Relaxed structures from a DFT study of an adlayer of C2H5 on Co(0001)

They can include metastable forms and reference structures, such as a clean host or a free molecule. Learned potentials proposed many of the starting structures, and made any amorphous part.

A slab (C2Co64H5, net moment 104 μB), relaxed in rev-vdW-DF2 with the first 32 atoms held:
71
Lattice="9.913 0 0 -4.9565 8.5849 0 0 0 22.5" pbc="T T F"
Co 0 1.431 6
Co 2.478 1.431 6
Co 4.957 1.431 6
Co 7.435 1.431 6
Co -1.239 3.577 6
Co 1.239 3.577 6
Co 3.717 3.577 6
Co 6.196 3.577 6
Co -2.478 5.723 6
Co 0 5.723 6
Co 2.478 5.723 6
Co 4.957 5.723 6
Co -3.717 7.87 6
Co -1.239 7.87 6
Co 1.239 7.87 6
Co 3.717 7.87 6
Co 1.239 0.715 8.001
Co 3.717 0.715 8.001
Co 6.196 0.715 8.001
Co 8.674 0.715 8.001
Co 0 2.862 8.001
Co 2.478 2.862 8.001
Co 4.957 2.862 8.001
Co 7.435 2.862 8.001
Co -1.239 5.008 8.001
Co 1.239 5.008 8.001
Co 3.717 5.008 8.001
Co 6.196 5.008 8.001
Co -2.478 7.154 8.001
Co 0 7.154 8.001
Co 2.478 7.154 8.001
Co 4.957 7.154 8.001
Co 0.014 1.422 10.039
Co 7.445 1.427 10.036
Co -1.232 3.573 10.034
Co 1.253 3.57 10.039
Co 3.718 3.568 10.044
Co 6.205 3.571 10.031
Co -2.469 5.718 10.031
Co 0.009 5.716 10.036
Co 2.489 5.719 10.034
Co 4.966 5.718 10.037
Co -3.71 7.874 10.044
Co 1.251 7.863 10.028
Co 3.727 7.863 10.034
Co 2.492 1.423 10.068
Co 4.952 1.419 10.057
Co -1.231 7.88 10.057
Co 1.233 0.698 12.023
Co 6.219 0.709 11.96
Co 8.68 0.708 11.97
Co -0.022 2.875 11.953
Co 2.49 2.875 12.023
Co 4.993 2.879 11.961
Co 7.44 2.856 11.978
Co -1.231 5.007 11.978
Co 1.249 5.006 11.97
Co 3.725 5.009 11.973
Co 6.201 5.005 11.977
Co -2.475 7.114 11.961
Co 0.017 7.137 11.96
Co 2.488 7.148 11.976
Co 4.96 7.147 11.973
Co 3.726 0.711 12.124
C 2.403 1.474 13.646
H 4.367 0.341 13.843
H 1.41 1.021 13.935
H 2.299 2.561 13.935
C 3.525 0.827 14.456
H 4.056 1.563 15.076
H -1.804 8.582 15.074

A slab (C2Co64H5, net moment 104 μB), relaxed in rev-vdW-DF2 with the first 32 atoms held:
71
Lattice="9.913 0 0 -4.9565 8.5849 0 0 0 22.5" pbc="T T F"
Co 0 1.431 6
Co 2.478 1.431 6
Co 4.957 1.431 6
Co 7.435 1.431 6
Co -1.239 3.577 6
Co 1.239 3.577 6
Co 3.717 3.577 6
Co 6.196 3.577 6
Co -2.478 5.723 6
Co 0 5.723 6
Co 2.478 5.723 6
Co 4.957 5.723 6
Co -3.717 7.87 6
Co -1.239 7.87 6
Co 1.239 7.87 6
Co 3.717 7.87 6
Co 1.239 0.715 8.001
Co 3.717 0.715 8.001
Co 6.196 0.715 8.001
Co 8.674 0.715 8.001
Co 0 2.862 8.001
Co 2.478 2.862 8.001
Co 4.957 2.862 8.001
Co 7.435 2.862 8.001
Co -1.239 5.008 8.001
Co 1.239 5.008 8.001
Co 3.717 5.008 8.001
Co 6.196 5.008 8.001
Co -2.478 7.154 8.001
Co 0 7.154 8.001
Co 2.478 7.154 8.001
Co 4.957 7.154 8.001
Co 0.014 1.422 10.04
Co 7.446 1.426 10.036
Co -1.232 3.573 10.034
Co 1.254 3.569 10.04
Co 3.718 3.568 10.045
Co 6.205 3.571 10.031
Co -2.469 5.718 10.031
Co 0.009 5.716 10.036
Co 2.489 5.718 10.034
Co 4.966 5.718 10.037
Co -3.709 7.873 10.044
Co 1.251 7.862 10.028
Co 3.727 7.863 10.034
Co 2.492 1.423 10.068
Co 4.952 1.419 10.057
Co -1.231 7.879 10.057
Co 1.234 0.698 12.024
Co 6.22 0.709 11.96
Co 8.681 0.708 11.971
Co -0.022 2.874 11.953
Co 2.491 2.874 12.024
Co 4.994 2.879 11.961
Co 7.44 2.855 11.978
Co -1.231 5.006 11.978
Co 1.249 5.005 11.971
Co 3.726 5.008 11.973
Co 6.201 5.005 11.977
Co -2.475 7.113 11.961
Co 0.018 7.136 11.96
Co 2.489 7.148 11.976
Co 4.96 7.146 11.973
Co 3.727 0.71 12.122
C 2.403 1.472 13.647
H 4.369 0.341 13.839
H 1.411 1.02 13.937
H 2.301 2.558 13.937
C 3.526 0.823 14.455
H 4.057 1.557 15.077
H -1.801 8.575 15.07

A slab (C2Co64H5, net moment 103.7 μB), relaxed in rev-vdW-DF2 with the first 32 atoms held:
71
Lattice="9.913 0 0 -4.9565 8.5849 0 0 0 22.5" pbc="T T F"
Co 0 1.431 6
Co 2.478 1.431 6
Co 4.957 1.431 6
Co 7.435 1.431 6
Co -1.239 3.577 6
Co 1.239 3.577 6
Co 3.717 3.577 6
Co 6.196 3.577 6
Co -2.478 5.723 6
Co 0 5.723 6
Co 2.478 5.723 6
Co 4.957 5.723 6
Co -3.717 7.87 6
Co -1.239 7.87 6
Co 1.239 7.87 6
Co 3.717 7.87 6
Co 1.239 0.715 8.001
Co 3.717 0.715 8.001
Co 6.196 0.715 8.001
Co 8.674 0.715 8.001
Co 0 2.862 8.001
Co 2.478 2.862 8.001
Co 4.957 2.862 8.001
Co 7.435 2.862 8.001
Co -1.239 5.008 8.001
Co 1.239 5.008 8.001
Co 3.717 5.008 8.001
Co 6.196 5.008 8.001
Co -2.478 7.154 8.001
Co 0 7.154 8.001
Co 2.478 7.154 8.001
Co 4.957 7.154 8.001
Co 0.007 1.429 10.032
Co 7.444 1.427 10.029
Co -1.232 3.573 10.039
Co 1.252 3.569 10.047
Co 6.198 3.568 10.039
Co -2.47 5.717 10.039
Co 0.005 5.716 10.039
Co 2.482 5.718 10.033
Co 4.965 5.718 10.029
Co -3.708 7.861 10.032
Co -1.231 7.872 10.046
Co 1.246 7.86 10.032
Co 3.725 7.865 10.038
Co 2.491 1.428 10.058
Co 4.96 1.429 10.059
Co 3.727 3.566 10.058
Co 1.215 0.694 11.957
Co 3.736 0.704 12.03
Co 6.231 0.697 11.963
Co 8.678 0.712 11.977
Co 4.933 2.841 12.045
Co 0.001 2.858 11.976
Co 2.483 2.875 12.029
Co 7.435 2.856 11.97
Co -1.237 5.003 11.982
Co 1.242 5.013 11.978
Co 3.725 5.037 11.963
Co 6.197 4.999 11.969
Co -2.475 7.147 11.975
Co 0.012 7.144 11.977
Co 4.963 7.148 11.975
Co 2.485 7.151 11.978
C 3.733 2.152 13.66
H 3.586 1.044 13.883
H 2.698 2.579 13.877
H 5.654 2.243 14.73
H 4.76 3.781 14.727
C 4.65 2.689 14.78
H 4.218 2.441 15.765

A slab (C2Co64H5, net moment 103.9 μB), relaxed in rev-vdW-DF2 with the first 32 atoms held:
71
Lattice="9.913 0 0 -4.9565 8.5849 0 0 0 22.5" pbc="T T F"
Co 0 1.431 6
Co 2.478 1.431 6
Co 4.957 1.431 6
Co 7.435 1.431 6
Co -1.239 3.577 6
Co 1.239 3.577 6
Co 3.717 3.577 6
Co 6.196 3.577 6
Co -2.478 5.723 6
Co 0 5.723 6
Co 2.478 5.723 6
Co 4.957 5.723 6
Co -3.717 7.87 6
Co -1.239 7.87 6
Co 1.239 7.87 6
Co 3.717 7.87 6
Co 1.239 0.715 8.001
Co 3.717 0.715 8.001
Co 6.196 0.715 8.001
Co 8.674 0.715 8.001
Co 0 2.862 8.001
Co 2.478 2.862 8.001
Co 4.957 2.862 8.001
Co 7.435 2.862 8.001
Co -1.239 5.008 8.001
Co 1.239 5.008 8.001
Co 3.717 5.008 8.001
Co 6.196 5.008 8.001
Co -2.478 7.154 8.001
Co 0 7.154 8.001
Co 2.478 7.154 8.001
Co 4.957 7.154 8.001
Co 0.002 1.422 10.046
Co 2.488 1.426 10.037
Co 4.97 1.42 10.043
Co -1.237 3.569 10.046
Co 1.248 3.572 10.035
Co 3.726 3.572 10.035
Co 6.212 3.571 10.043
Co -2.468 5.719 10.037
Co 0.01 5.718 10.037
Co 2.487 5.718 10.035
Co 4.966 5.717 10.037
Co -3.707 7.864 10.033
Co -1.231 7.863 10.037
Co 1.248 7.872 10.046
Co 3.726 7.872 10.046
Co 7.443 1.426 10.06
Co 1.242 0.71 11.969
Co 3.722 0.709 11.975
Co 6.2 0.693 12.031
Co 8.665 0.721 12.05
Co 0.034 2.869 11.966
Co 2.484 2.854 11.981
Co 4.938 2.872 11.957
Co 7.457 2.869 12.031
Co -1.232 5.01 11.975
Co 1.244 5.005 11.981
Co 3.727 5.007 11.981
Co 6.203 5.007 11.975
Co 0.002 7.147 11.975
Co 2.489 7.122 11.966
Co -2.474 7.152 11.979
Co 4.963 7.154 11.969
C 7.441 1.427 13.664
H 6.411 1 13.888
H 7.298 2.534 13.888
H -0.535 1.331 14.703
H 3.526 8.38 14.708
C 8.374 0.888 14.767
H 7.96 1.133 15.761

A slab (C2Co64H5, net moment 103.8 μB), relaxed in rev-vdW-DF2 with the first 32 atoms held:
71
Lattice="9.913 0 0 -4.9565 8.5849 0 0 0 22.5" pbc="T T F"
Co 0 1.431 6
Co 2.478 1.431 6
Co 4.957 1.431 6
Co 7.435 1.431 6
Co -1.239 3.577 6
Co 1.239 3.577 6
Co 3.717 3.577 6
Co 6.196 3.577 6
Co -2.478 5.723 6
Co 0 5.723 6
Co 2.478 5.723 6
Co 4.957 5.723 6
Co -3.717 7.87 6
Co -1.239 7.87 6
Co 1.239 7.87 6
Co 3.717 7.87 6
Co 1.239 0.715 8.001
Co 3.717 0.715 8.001
Co 6.196 0.715 8.001
Co 8.674 0.715 8.001
Co 0 2.862 8.001
Co 2.478 2.862 8.001
Co 4.957 2.862 8.001
Co 7.435 2.862 8.001
Co -1.239 5.008 8.001
Co 1.239 5.008 8.001
Co 3.717 5.008 8.001
Co 6.196 5.008 8.001
Co -2.478 7.154 8.001
Co 0 7.154 8.001
Co 2.478 7.154 8.001
Co 4.957 7.154 8.001
Co 0.006 1.426 10.031
Co 2.485 1.426 10.037
Co 4.963 1.426 10.034
Co 7.443 1.425 10.034
Co 1.248 3.579 10.044
Co 3.725 3.571 10.034
Co 6.2 3.57 10.027
Co 2.482 5.714 10.039
Co 4.964 5.719 10.036
Co -3.711 7.864 10.033
Co -1.226 7.863 10.044
Co 1.239 7.861 10.038
Co 3.726 7.866 10.033
Co -1.23 3.59 10.056
Co -2.458 5.713 10.056
Co 0.002 5.715 10.066
Co 1.246 0.714 11.978
Co 3.721 0.716 11.973
Co 6.198 0.713 11.97
Co 8.677 0.714 11.977
Co 0.009 2.821 11.961
Co 7.432 2.845 11.958
Co 2.488 2.855 11.974
Co 4.96 2.856 11.975
Co 1.255 4.99 12.023
Co 3.722 5 11.971
Co 6.185 5.003 11.959
Co 4.962 7.148 11.979
Co -2.505 7.173 11.961
Co -0.003 7.168 12.022
Co 2.511 7.166 11.951
Co -1.238 5.004 12.123
C 0.085 5.769 13.641
H -1.878 4.636 13.841
H 1.078 5.316 13.931
H 0.192 6.856 13.927
C -1.039 5.127 14.453
H -0.669 4.303 15.079
H -1.573 5.868 15.065

A slab (C4Co64H10, net moment 103.5 μB), relaxed in rev-vdW-DF2 with the first 32 atoms held:
78
Lattice="9.913 0 0 -4.9565 8.5849 0 0 0 22.5" pbc="T T F"
Co 0 1.431 6
Co 2.478 1.431 6
Co 4.957 1.431 6
Co 7.435 1.431 6
Co -1.239 3.577 6
Co 1.239 3.577 6
Co 3.717 3.577 6
Co 6.196 3.577 6
Co -2.478 5.723 6
Co 0 5.723 6
Co 2.478 5.723 6
Co 4.957 5.723 6
Co -3.717 7.87 6
Co -1.239 7.87 6
Co 1.239 7.87 6
Co 3.717 7.87 6
Co 1.239 0.715 8.001
Co 3.717 0.715 8.001
Co 6.196 0.715 8.001
Co 8.674 0.715 8.001
Co 0 2.862 8.001
Co 2.478 2.862 8.001
Co 4.957 2.862 8.001
Co 7.435 2.862 8.001
Co -1.239 5.008 8.001
Co 1.239 5.008 8.001
Co 3.717 5.008 8.001
Co 6.196 5.008 8.001
Co -2.478 7.154 8.001
Co 0 7.154 8.001
Co 2.478 7.154 8.001
Co 4.957 7.154 8.001
Co 4.961 1.428 10.027
Co 7.448 1.423 10.028
Co -1.225 3.567 10.03
Co 3.723 3.569 10.023
Co 6.2 3.574 10.031
Co -2.473 5.72 10.025
Co 0.012 5.723 10.049
Co 4.965 5.72 10.02
Co -1.224 7.861 10.031
Co 3.715 7.869 10.043
Co 0.012 1.423 10.062
Co 2.47 1.418 10.052
Co 1.238 3.578 10.05
Co 2.482 5.723 10.053
Co -3.713 7.88 10.052
Co 1.247 7.858 10.051
Co 7.412 2.873 11.945
Co -1.258 4.988 11.944
Co 4.951 7.111 11.947
Co 3.738 0.719 11.954
Co 6.204 0.741 11.951
Co 8.665 0.696 12.007
Co 0.006 2.866 12.014
Co 2.52 2.872 11.956
Co 4.962 2.857 11.973
Co 1.265 5.001 12.015
Co 3.753 4.99 11.959
Co 6.202 5.008 11.972
Co -2.468 7.135 11.951
Co 2.449 7.133 12.036
Co 0.003 7.167 12.023
Co 1.245 0.706 12.112
C -0.082 1.46 13.635
C 1.254 6.448 13.651
H 1.882 0.342 13.858
H 8.835 1.012 13.917
H -0.189 2.547 13.922
H 1.13 5.337 13.866
H 0.207 6.851 13.864
C 1.032 0.813 14.463
H 3.182 6.639 14.699
C 2.145 6.997 14.785
H 2.16 8.097 14.778
H 1.545 1.549 15.098
H -4.305 8.563 15.07
H 1.755 6.672 15.766

A slab (C4Co64H10, net moment 103.6 μB), relaxed in rev-vdW-DF2 with the first 32 atoms held:
78
Lattice="9.913 0 0 -4.9565 8.5849 0 0 0 22.5" pbc="T T F"
Co 0 1.431 6
Co 2.478 1.431 6
Co 4.957 1.431 6
Co 7.435 1.431 6
Co -1.239 3.577 6
Co 1.239 3.577 6
Co 3.717 3.577 6
Co 6.196 3.577 6
Co -2.478 5.723 6
Co 0 5.723 6
Co 2.478 5.723 6
Co 4.957 5.723 6
Co -3.717 7.87 6
Co -1.239 7.87 6
Co 1.239 7.87 6
Co 3.717 7.87 6
Co 1.239 0.715 8.001
Co 3.717 0.715 8.001
Co 6.196 0.715 8.001
Co 8.674 0.715 8.001
Co 0 2.862 8.001
Co 2.478 2.862 8.001
Co 4.957 2.862 8.001
Co 7.435 2.862 8.001
Co -1.239 5.008 8.001
Co 1.239 5.008 8.001
Co 3.717 5.008 8.001
Co 6.196 5.008 8.001
Co -2.478 7.154 8.001
Co 0 7.154 8.001
Co 2.478 7.154 8.001
Co 4.957 7.154 8.001
Co 2.475 1.422 10.042
Co 4.96 1.427 10.029
Co 7.447 1.421 10.031
Co -1.224 3.568 10.033
Co 3.723 3.57 10.027
Co 6.201 3.573 10.032
Co -2.473 5.721 10.027
Co 4.964 5.72 10.024
Co -3.712 7.873 10.042
Co -1.227 7.862 10.037
Co 3.716 7.868 10.045
Co 0.007 1.426 10.054
Co 1.239 3.578 10.052
Co 0.011 5.724 10.052
Co 2.482 5.723 10.055
Co 1.246 7.858 10.054
Co 7.416 2.871 11.95
Co -1.261 4.989 11.948
Co 1.227 0.718 12.047
Co 3.716 0.719 11.963
Co 6.201 0.743 11.955
Co 8.675 0.691 12.011
Co 0.016 2.861 12.019
Co 2.515 2.862 11.961
Co 4.962 2.855 11.976
Co 1.263 5.004 12.017
Co 3.752 4.99 11.962
Co 6.203 5.007 11.975
Co 2.447 7.133 12.038
Co 4.959 7.119 11.953
Co -2.479 7.154 11.961
Co 0 7.169 12.025
C 0.008 1.405 13.656
C 1.249 6.447 13.654
H 8.884 0.986 13.865
H -0.136 2.513 13.876
H 1.119 5.336 13.87
H 0.206 6.855 13.87
H 1.925 1.302 14.729
H 3.182 6.618 14.697
H -3.934 8.357 14.723
C 0.917 0.865 14.78
C 2.151 6.991 14.782
H 2.182 8.09 14.769
H 0.489 1.116 15.767
H 1.758 6.677 15.765

A slab (C4Co64H10, net moment 103.9 μB), relaxed in rev-vdW-DF2 with the first 32 atoms held:
78
Lattice="9.913 0 0 -4.9565 8.5849 0 0 0 22.5" pbc="T T F"
Co 0 1.431 6
Co 2.478 1.431 6
Co 4.957 1.431 6
Co 7.435 1.431 6
Co -1.239 3.577 6
Co 1.239 3.577 6
Co 3.717 3.577 6
Co 6.196 3.577 6
Co -2.478 5.723 6
Co 0 5.723 6
Co 2.478 5.723 6
Co 4.957 5.723 6
Co -3.717 7.87 6
Co -1.239 7.87 6
Co 1.239 7.87 6
Co 3.717 7.87 6
Co 1.239 0.715 8.001
Co 3.717 0.715 8.001
Co 6.196 0.715 8.001
Co 8.674 0.715 8.001
Co 0 2.862 8.001
Co 2.478 2.862 8.001
Co 4.957 2.862 8.001
Co 7.435 2.862 8.001
Co -1.239 5.008 8.001
Co 1.239 5.008 8.001
Co 3.717 5.008 8.001
Co 6.196 5.008 8.001
Co -2.478 7.154 8.001
Co 0 7.154 8.001
Co 2.478 7.154 8.001
Co 4.957 7.154 8.001
Co 0.007 1.425 10.027
Co 2.482 1.426 10.029
Co 4.961 1.437 10.024
Co 7.444 1.432 10.033
Co -1.24 3.574 10.041
Co 1.247 3.579 10.036
Co 3.729 3.568 10.036
Co 2.48 5.716 10.036
Co -3.709 7.869 10.021
Co 1.233 7.852 10.046
Co 3.723 7.866 10.026
Co 6.2 3.577 10.058
Co -2.481 5.704 10.058
Co 0.005 5.724 10.056
Co 4.974 5.713 10.05
Co -1.221 7.857 10.051
Co 3.712 0.724 11.946
Co 6.207 0.692 11.925
Co 0.01 2.825 11.942
Co -2.502 7.173 11.941
Co 1.247 0.713 11.973
Co 8.679 0.714 11.967
Co 2.482 2.857 11.961
Co 4.941 2.855 12.016
Co 7.454 2.858 12.01
Co -1.215 5.017 11.994
Co 1.268 5.004 12.019
Co 3.696 5.017 11.951
Co 2.521 7.169 11.957
Co 4.956 7.161 11.956
Co 6.192 5.001 12.097
Co 0.003 7.153 12.113
C 6.176 3.47 13.636
C 0.023 5.627 13.644
H 5.3 2.808 13.91
H 7.071 2.838 13.914
H -0.858 4.98 13.919
H 0.912 4.987 13.922
H 6.21 5.712 13.937
H -0.007 7.875 13.905
C 6.142 4.734 14.506
C 0.019 6.902 14.494
H 5.2 4.808 15.066
H -0.873 6.957 15.134
H 0.932 6.98 15.102
H 6.995 4.763 15.203

A slab (C4Co64H10, net moment 103.7 μB), relaxed in rev-vdW-DF2 with the first 32 atoms held:
78
Lattice="9.913 0 0 -4.9565 8.5849 0 0 0 22.5" pbc="T T F"
Co 0 1.431 6
Co 2.478 1.431 6
Co 4.957 1.431 6
Co 7.435 1.431 6
Co -1.239 3.577 6
Co 1.239 3.577 6
Co 3.717 3.577 6
Co 6.196 3.577 6
Co -2.478 5.723 6
Co 0 5.723 6
Co 2.478 5.723 6
Co 4.957 5.723 6
Co -3.717 7.87 6
Co -1.239 7.87 6
Co 1.239 7.87 6
Co 3.717 7.87 6
Co 1.239 0.715 8.001
Co 3.717 0.715 8.001
Co 6.196 0.715 8.001
Co 8.674 0.715 8.001
Co 0 2.862 8.001
Co 2.478 2.862 8.001
Co 4.957 2.862 8.001
Co 7.435 2.862 8.001
Co -1.239 5.008 8.001
Co 1.239 5.008 8.001
Co 3.717 5.008 8.001
Co 6.196 5.008 8.001
Co -2.478 7.154 8.001
Co 0 7.154 8.001
Co 2.478 7.154 8.001
Co 4.957 7.154 8.001
Co 0.016 1.423 10.032
Co 7.443 1.427 10.024
Co -1.233 3.574 10.032
Co 1.254 3.567 10.032
Co 6.202 3.569 10.022
Co -2.468 5.722 10.022
Co 0.007 5.719 10.024
Co 1.255 7.861 10.024
Co 2.492 1.423 10.064
Co 4.95 1.419 10.053
Co 3.716 3.579 10.051
Co 2.491 5.724 10.05
Co 4.961 5.721 10.054
Co -3.72 7.87 10.051
Co -1.232 7.881 10.053
Co 3.723 7.858 10.05
Co 6.224 0.705 11.946
Co -0.022 2.875 11.95
Co 0.023 7.135 11.946
Co 1.241 0.71 12.016
Co 8.68 0.74 11.95
Co 2.485 2.864 12.017
Co 4.997 2.876 11.954
Co 7.44 2.854 11.973
Co -1.23 5.007 11.973
Co 1.221 4.99 11.951
Co 3.714 5.005 12.017
Co 6.232 4.987 11.953
Co -2.47 7.112 11.953
Co 2.512 7.135 12.037
Co 4.957 7.16 12.017
Co 3.733 0.707 12.116
C 2.412 1.468 13.648
C 3.7 6.449 13.662
H 4.373 0.34 13.858
H 1.419 1.016 13.934
H 2.304 2.554 13.936
H 3.85 5.343 13.881
H 4.729 6.88 13.882
C 3.531 0.821 14.467
H 1.771 6.525 14.718
H 2.649 8.071 14.715
C 2.771 6.979 14.776
H 4.055 1.559 15.091
H -1.802 8.578 15.085
H 3.196 6.739 15.768

A slab (C6Co64H15, net moment 103.6 μB), relaxed in rev-vdW-DF2 with the first 32 atoms held:
85
Lattice="9.913 0 0 -4.9565 8.5849 0 0 0 22.5" pbc="T T F"
Co 0 1.431 6
Co 2.478 1.431 6
Co 4.957 1.431 6
Co 7.435 1.431 6
Co -1.239 3.577 6
Co 1.239 3.577 6
Co 3.717 3.577 6
Co 6.196 3.577 6
Co -2.478 5.723 6
Co 0 5.723 6
Co 2.478 5.723 6
Co 4.957 5.723 6
Co -3.717 7.87 6
Co -1.239 7.87 6
Co 1.239 7.87 6
Co 3.717 7.87 6
Co 1.239 0.715 8.001
Co 3.717 0.715 8.001
Co 6.196 0.715 8.001
Co 8.674 0.715 8.001
Co 0 2.862 8.001
Co 2.478 2.862 8.001
Co 4.957 2.862 8.001
Co 7.435 2.862 8.001
Co -1.239 5.008 8.001
Co 1.239 5.008 8.001
Co 3.717 5.008 8.001
Co 6.196 5.008 8.001
Co -2.478 7.154 8.001
Co 0 7.154 8.001
Co 2.478 7.154 8.001
Co 4.957 7.154 8.001
Co 0.014 1.432 10.041
Co 2.488 1.425 10.046
Co 4.963 1.419 10.042
Co 7.435 1.433 10.045
Co 1.245 3.564 10.041
Co 3.719 3.569 10.036
Co 6.208 3.57 10.031
Co -2.466 5.716 10.031
Co -0.001 5.723 10.045
Co 2.486 5.728 10.03
Co 4.964 5.719 10.021
Co -3.709 7.872 10.036
Co -1.225 7.87 10.042
Co 1.249 7.864 10.044
Co 3.718 7.861 10.03
Co -1.231 3.572 10.051
Co 8.707 0.694 11.938
Co 4.986 2.865 11.948
Co 1.274 4.99 11.938
Co 6.171 5.022 11.946
Co -2.466 7.128 11.948
Co 1.238 0.695 12.01
Co 3.685 0.734 12.023
Co 6.208 0.709 12.002
Co 7.436 2.848 12.014
Co -0.043 2.886 12.031
Co 2.496 2.873 12.01
Co -1.227 5.014 12.014
Co 3.724 5.012 11.956
Co 0.012 7.147 12.002
Co 4.956 7.147 11.956
Co 2.474 7.157 12.038
C 2.513 1.411 13.64
C -1.246 3.581 13.661
C 1.313 7.827 13.651
H 1.472 0.985 13.831
H 2.364 2.526 13.831
H 6.126 0.351 13.859
H 7.623 3.163 13.853
H -1.403 4.695 13.853
H 0.281 7.397 13.859
H 2.333 6.216 14.748
C 3.354 0.924 14.835
H 4.358 1.374 14.829
H -0.286 1.991 14.832
C -0.392 3.086 14.843
H 0.614 3.529 14.828
C 2.212 7.308 14.794
H 3.216 7.754 14.75
H -1.493 8.415 14.829
H 2.866 1.207 15.786
H -0.867 3.366 15.801
H 1.766 7.563 15.774

A slab (C6Co64H15, net moment 103.3 μB), relaxed in rev-vdW-DF2 with the first 32 atoms held:
85
Lattice="9.913 0 0 -4.9565 8.5849 0 0 0 22.5" pbc="T T F"
Co 0 1.431 6
Co 2.478 1.431 6
Co 4.957 1.431 6
Co 7.435 1.431 6
Co -1.239 3.577 6
Co 1.239 3.577 6
Co 3.717 3.577 6
Co 6.196 3.577 6
Co -2.478 5.723 6
Co 0 5.723 6
Co 2.478 5.723 6
Co 4.957 5.723 6
Co -3.717 7.87 6
Co -1.239 7.87 6
Co 1.239 7.87 6
Co 3.717 7.87 6
Co 1.239 0.715 8.001
Co 3.717 0.715 8.001
Co 6.196 0.715 8.001
Co 8.674 0.715 8.001
Co 0 2.862 8.001
Co 2.478 2.862 8.001
Co 4.957 2.862 8.001
Co 7.435 2.862 8.001
Co -1.239 5.008 8.001
Co 1.239 5.008 8.001
Co 3.717 5.008 8.001
Co 6.196 5.008 8.001
Co -2.478 7.154 8.001
Co 0 7.154 8.001
Co 2.478 7.154 8.001
Co 4.957 7.154 8.001
Co 0.005 1.435 10.035
Co 4.95 1.429 10.04
Co 7.445 1.439 10.022
Co -1.235 3.573 10.048
Co 3.72 3.567 10.04
Co 6.2 3.564 10.047
Co -2.471 5.723 10.031
Co 2.474 5.726 10.036
Co 4.964 5.722 10.012
Co -3.713 7.867 10.024
Co -1.227 7.872 10.041
Co 1.244 7.857 10.04
Co 3.715 7.861 10.026
Co 2.488 1.424 10.052
Co 1.243 3.572 10.056
Co -0.005 5.718 10.057
Co 6.23 0.734 11.925
Co 8.669 0.676 11.946
Co 3.748 5.026 11.928
Co 6.171 5.021 11.949
Co 1.217 0.689 11.958
Co 3.725 0.753 12.041
Co -0.012 2.838 12.015
Co 2.474 2.836 12.005
Co 4.972 2.854 12.006
Co 7.461 2.865 12.039
Co -1.29 5.004 11.996
Co 1.283 5.015 11.983
Co 2.45 7.143 12.04
Co 4.957 7.15 11.959
Co -2.475 7.168 11.953
Co 0.009 7.172 12.004
C 3.732 2.129 13.655
C -1.281 3.564 13.669
C 1.283 6.459 13.656
H 2.831 2.794 13.864
H 4.601 2.836 13.859
H -0.248 3.137 13.879
H -1.147 4.671 13.877
H 1.167 5.347 13.858
H 0.235 6.857 13.857
H 2.918 0.389 14.732
H 7.543 1.96 14.71
H 4.693 0.501 14.771
C 3.764 1.09 14.795
C 7.72 3.042 14.798
H 6.744 3.548 14.783
H 3.181 6.57 14.759
C 2.168 6.995 14.801
H 2.269 8.089 14.754
H 3.714 1.597 15.776
H -1.729 3.23 15.784
H 1.726 6.736 15.781

A slab (C6Co64H15, net moment 103.6 μB), relaxed in rev-vdW-DF2 with the first 32 atoms held:
85
Lattice="9.913 0 0 -4.9565 8.5849 0 0 0 22.5" pbc="T T F"
Co 0 1.431 6
Co 2.478 1.431 6
Co 4.957 1.431 6
Co 7.435 1.431 6
Co -1.239 3.577 6
Co 1.239 3.577 6
Co 3.717 3.577 6
Co 6.196 3.577 6
Co -2.478 5.723 6
Co 0 5.723 6
Co 2.478 5.723 6
Co 4.957 5.723 6
Co -3.717 7.87 6
Co -1.239 7.87 6
Co 1.239 7.87 6
Co 3.717 7.87 6
Co 1.239 0.715 8.001
Co 3.717 0.715 8.001
Co 6.196 0.715 8.001
Co 8.674 0.715 8.001
Co 0 2.862 8.001
Co 2.478 2.862 8.001
Co 4.957 2.862 8.001
Co 7.435 2.862 8.001
Co -1.239 5.008 8.001
Co 1.239 5.008 8.001
Co 3.717 5.008 8.001
Co 6.196 5.008 8.001
Co -2.478 7.154 8.001
Co 0 7.154 8.001
Co 2.478 7.154 8.001
Co 4.957 7.154 8.001
Co 4.958 1.44 10.039
Co 7.449 1.42 10.013
Co -1.224 3.569 10.025
Co 3.725 3.566 10.05
Co 6.187 3.569 10.043
Co -2.474 5.72 10.016
Co 0.01 5.724 10.041
Co 4.957 5.717 10.023
Co -3.714 7.878 10.046
Co -1.228 7.861 10.022
Co 1.244 7.854 10.043
Co 3.713 7.87 10.036
Co 0.01 1.423 10.055
Co 2.466 1.429 10.054
Co 1.242 3.575 10.052
Co 2.491 5.721 10.054
Co 3.724 0.684 11.933
Co 6.212 0.728 11.923
Co 7.428 2.869 11.92
Co -1.258 4.985 11.938
Co -2.475 7.136 11.947
Co 4.948 7.118 11.937
Co 8.665 0.696 12.004
Co 0.009 2.861 12.005
Co 2.512 2.862 11.994
Co 1.232 5.019 11.979
Co 3.768 5.001 12
Co 6.231 5.024 11.951
Co 2.444 7.133 12.029
Co 0 7.173 12.017
Co 1.236 0.701 12.09
Co 4.968 2.849 12.107
C -0.09 1.437 13.639
C 3.688 3.601 13.661
C 1.233 6.483 13.656
H 8.81 1.016 13.909
H -0.184 2.527 13.916
H 5.615 2.458 13.936
H 2.681 3.179 13.932
H 3.612 4.688 13.936
H 1.135 5.375 13.879
H 0.172 6.853 13.855
H 1.88 0.379 13.957
C 0.982 0.773 14.519
C 4.773 2.939 14.523
H 3.152 6.828 14.702
C 2.086 7.091 14.79
H 2.015 8.188 14.783
H -4.38 8.484 15.049
H 4.359 2.121 15.131
H 1.401 1.487 15.248
H 5.276 3.675 15.168
H 1.731 6.733 15.774
